Relaxed surfaces of GaMn3Co4 (Im-3m)

Miller indices refer to the conventional cell with roughly a = 5.7 Å. A slab's termination, or an adsorbate's site, needn't be the most stable one. Unless it was free, the lattice is the bulk crystal's, which may come from another functional.

A (110) slab with O added as an adsorbate (36 Co, 9 Ga, 27 Mn and 1 O atoms, net moment 130.4 μB), relaxed in r2SCAN with the first 36 atoms held:
73
Lattice="-6.5586 4.6376 0 -1.6396 -9.2752 0 0 0 24.3207" pbc="T T F"
Co -2.459 -6.956 5.856
Co -5.739 -4.638 5.856
Mn -3.279 -4.638 5.922
Co -0.82 -4.638 5.856
Ga -6.559 -2.319 5.853
Co -4.099 -2.319 5.856
Ga -1.64 -2.319 5.853
Mn -4.919 0 5.922
Co -2.459 0 5.856
Mn 0 0 5.922
Co -5.739 2.319 5.856
Ga -3.279 2.319 5.853
Co -4.108 -5.809 7.882
Mn -1.644 -5.794 7.886
Co -7.37 -3.466 7.882
Mn -4.914 -3.482 7.886
Co -2.451 -3.466 7.882
Co -5.748 -1.172 7.882
Mn -3.284 -1.156 7.886
Co -0.829 -1.172 7.882
Mn -6.554 1.156 7.886
Co -4.09 1.172 7.882
Mn -1.635 1.156 7.886
Mn -4.924 3.482 7.886
Co -2.459 -6.956 9.906
Co -5.739 -4.638 9.906
Ga -3.279 -4.638 9.906
Co -0.82 -4.638 9.906
Mn -6.559 -2.319 9.906
Co -4.099 -2.319 9.906
Mn -1.64 -2.319 9.906
Ga -4.919 0 9.906
Co -2.459 0 9.906
Ga 0 0 9.906
Co -5.739 2.319 9.906
Mn -3.279 2.319 9.906
Mn -3.276 -8.115 11.906
Co -4.1 -5.796 11.917
Mn -1.643 -5.797 11.906
Co -7.377 -3.479 11.917
Mn -4.916 -3.479 11.896
Co -2.462 -3.481 11.915
Co -5.74 -1.163 11.912
Mn -3.279 -1.152 11.899
Co -0.817 -1.157 11.915
Mn -6.559 1.152 11.899
Co -4.097 1.163 11.912
Mn -4.922 3.479 11.896
Ga -4.92 -6.952 13.932
Co -2.459 -6.956 13.923
Co -5.739 -4.638 13.892
Mn -3.278 -4.637 13.948
Co -0.823 -4.645 13.918
Ga -6.558 -2.323 13.932
Co -4.1 -2.32 13.896
Ga -1.64 -2.319 13.909
Mn -4.919 0 13.936
Co -2.457 0.007 13.918
Mn -0.001 0 13.948
Co -5.738 2.32 13.896
Mn -3.288 -8.071 15.913
Mn -1.631 -5.842 15.913
Mn -4.937 -3.436 15.871
Mn -3.259 -1.184 15.871
Mn -6.578 1.184 15.871
Mn -4.901 3.436 15.871
Co -4.127 -5.724 16.04
Co -7.35 -3.551 16.04
Co -2.479 -3.494 15.996
Co -5.708 -1.121 15.997
Co -0.801 -1.144 15.996
Co -4.129 1.121 15.997
O -5.739 -4.638 17.027

A (110) slab with O added as an adsorbate (36 Co, 9 Ga, 27 Mn and 1 O atoms, net moment 131 μB), relaxed in r2SCAN with the first 36 atoms held:
73
Lattice="-6.5586 4.6376 0 -1.6396 -9.2752 0 0 0 24.3207" pbc="T T F"
Co -2.459 -6.956 5.856
Co -5.739 -4.638 5.856
Mn -3.279 -4.638 5.922
Co -0.82 -4.638 5.856
Ga -6.559 -2.319 5.853
Co -4.099 -2.319 5.856
Ga -1.64 -2.319 5.853
Mn -4.919 0 5.922
Co -2.459 0 5.856
Mn 0 0 5.922
Co -5.739 2.319 5.856
Ga -3.279 2.319 5.853
Co -4.108 -5.809 7.882
Mn -1.644 -5.794 7.886
Co -7.37 -3.466 7.882
Mn -4.914 -3.482 7.886
Co -2.451 -3.466 7.882
Co -5.748 -1.172 7.882
Mn -3.284 -1.156 7.886
Co -0.829 -1.172 7.882
Mn -6.554 1.156 7.886
Co -4.09 1.172 7.882
Mn -1.635 1.156 7.886
Mn -4.924 3.482 7.886
Co -2.459 -6.956 9.906
Co -5.739 -4.638 9.906
Ga -3.279 -4.638 9.906
Co -0.82 -4.638 9.906
Mn -6.559 -2.319 9.906
Co -4.099 -2.319 9.906
Mn -1.64 -2.319 9.906
Ga -4.919 0 9.906
Co -2.459 0 9.906
Ga 0 0 9.906
Co -5.739 2.319 9.906
Mn -3.279 2.319 9.906
Mn -6.562 -5.792 11.903
Co -4.101 -5.795 11.919
Mn -1.647 -5.792 11.9
Co -7.382 -3.481 11.909
Mn -4.916 -3.481 11.901
Co -2.462 -3.477 11.919
Co -5.737 -1.155 11.909
Mn -3.285 -1.158 11.903
Co -0.821 -1.16 11.914
Mn -6.557 1.158 11.902
Co -4.099 1.16 11.914
Mn -1.638 1.158 11.902
Co -2.46 -6.955 13.914
Co -5.738 -4.624 13.918
Co -0.821 -4.638 13.914
Ga -6.565 -2.314 13.876
Co -4.111 -2.324 13.918
Ga -1.64 -2.316 13.926
Co -2.461 0 13.896
Co -5.739 2.32 13.896
Ga -3.282 2.318 13.926
Mn -1.642 -9.272 13.951
Mn -3.284 -4.635 13.957
Mn -4.922 0.001 13.951
Mn -1.654 -5.787 15.894
Mn -4.873 -3.511 15.927
Mn -3.254 -1.165 15.868
Mn -6.564 1.177 15.878
Mn -1.658 1.158 15.878
Mn -4.905 3.456 15.868
Co -4.096 -5.799 16.028
Co -7.364 -3.512 16.024
Co -2.457 -3.481 16.028
Co -5.702 -1.162 16.024
Co -0.803 -1.136 16.018
Co -4.115 1.135 16.018
O -6.109 -2.637 17.073

A (110) slab (36 Co, 9 Ga and 27 Mn atoms, net moment 131.6 μB), relaxed in r2SCAN with the first 36 atoms held:
72
Lattice="-6.5586 4.6376 0 -1.6396 -9.2752 0 0 0 24.3207" pbc="T T F"
Co -2.459 -6.956 5.856
Co -5.739 -4.638 5.856
Mn -3.279 -4.638 5.922
Co -0.82 -4.638 5.856
Ga -6.559 -2.319 5.853
Co -4.099 -2.319 5.856
Ga -1.64 -2.319 5.853
Mn -4.919 0 5.922
Co -2.459 0 5.856
Mn 0 0 5.922
Co -5.739 2.319 5.856
Ga -3.279 2.319 5.853
Co -4.108 -5.809 7.882
Mn -1.644 -5.794 7.886
Co -7.37 -3.466 7.882
Mn -4.914 -3.482 7.886
Co -2.451 -3.466 7.882
Co -5.748 -1.172 7.882
Mn -3.284 -1.156 7.886
Co -0.829 -1.172 7.882
Mn -6.554 1.156 7.886
Co -4.09 1.172 7.882
Mn -1.635 1.156 7.886
Mn -4.924 3.482 7.886
Co -2.459 -6.956 9.906
Co -5.739 -4.638 9.906
Ga -3.279 -4.638 9.906
Co -0.82 -4.638 9.906
Mn -6.559 -2.319 9.906
Co -4.099 -2.319 9.906
Mn -1.64 -2.319 9.906
Ga -4.919 0 9.906
Co -2.459 0 9.906
Ga 0 0 9.906
Co -5.739 2.319 9.906
Mn -3.279 2.319 9.906
Co -4.102 -5.798 11.914
Mn -1.645 -5.793 11.901
Co -7.379 -3.475 11.915
Mn -4.917 -3.48 11.901
Co -2.46 -3.475 11.914
Co -5.742 -1.16 11.915
Mn -3.285 -1.155 11.9
Co -0.823 -1.16 11.915
Mn -6.557 1.158 11.901
Co -4.099 1.163 11.915
Mn -1.638 1.158 11.901
Mn -4.925 3.482 11.9
Ga -4.923 -6.952 13.925
Co -2.463 -6.954 13.907
Co -5.743 -4.634 13.905
Mn -3.284 -4.634 13.943
Co -0.823 -4.635 13.907
Ga -6.563 -2.316 13.927
Co -4.104 -2.316 13.905
Ga -1.645 -2.317 13.925
Mn -4.923 0.003 13.942
Co -2.464 0.003 13.905
Mn -0.004 0.003 13.942
Co -5.743 2.322 13.905
Mn -1.621 -5.81 15.891
Mn -4.95 -3.456 15.892
Mn -3.259 -1.174 15.89
Mn -6.59 1.184 15.89
Mn -1.673 1.181 15.89
Mn -4.899 3.464 15.89
Co -4.082 -5.756 16.013
Co -7.409 -3.511 16.009
Co -2.493 -3.508 16.013
Co -5.718 -1.119 16.009
Co -0.8 -1.118 16.011
Co -4.131 1.127 16.011
